Computed properties of Cs3FBr2 (P-6m2)

This crystal was built from Cs3ClBr2 (P-6m2; itself a randomly generated crystal) by replacing Cl by F.

Structure relaxed by PBE in the program GPAW. Also run on that structure: the hybrid HSE03 (VASP). Relaxed separately: the machine-learned potential PET-MAD-S 1.6 and r2SCAN (GPAW).

Computing times, on virtual CPUs of a shared server
Method | k-points | One run
PBE (GPAW) | 6×6×2 | 63 s on 2 CPUs
r2SCAN (GPAW) | 6×6×2 | 4.9 min on 2 CPUs
HSE03 (VASP) | 3×3×1 | not given
PET-MAD-S 1.6 | n/a | under 1 s on 1 CPU
One run is the wall time to compute the 6-atom cell from scratch, at fixed geometry with those k-points, plus any analysis of its bands, orbitals and charges, which differs between methods.

A machine-learned potential finds that this structure, once disturbed, distorts and gains at least 25 meV per atom. The formation energy's elemental references include the Br2 molecule.

The crystal is hexagonal (P-6m2). Its primitive cell in fractional coordinates:
a, b, c = 4.728, 4.728, 13.177 Å; α, β, γ = 90°, 90°, 120°
F 0 0 0
Br 0.3333 0.6667 0.68
Br 0.3333 0.6667 0.32
Cs 0.6667 0.3333 0.1402
Cs 0.6667 0.3333 0.5
Cs 0.6667 0.3333 0.8598

Property | PBE | HSE03 | PET-MAD-S 1.6 | r2SCAN
Band gap (eV) | 4.23 | 5.14 | n/a | 4.75
Formation energy (eV/atom) | −2.055 | n/a | −2.301 | n/a
Volume per atom (Å³) | 42.51 | n/a | 40.32 | 40.71
Harmonic-mean electron mass (m_e) | 0.419 | n/a | n/a | 0.434
Highest TO phonon at Γ (cm⁻¹) | 184 | n/a | 156 | n/a

In PBE the gap is direct; the valence edge is mainly Br p; the conduction edge is mainly Cs s and Br s. In VASP, PBE gives a highest TO phonon at Γ of 139 cm⁻¹. Local-orbital LDA in the program SIESTA disagrees on the volume per atom, giving 35.59 Å³.

At 0 K, PBE finds a vibration that is very soft or unstable.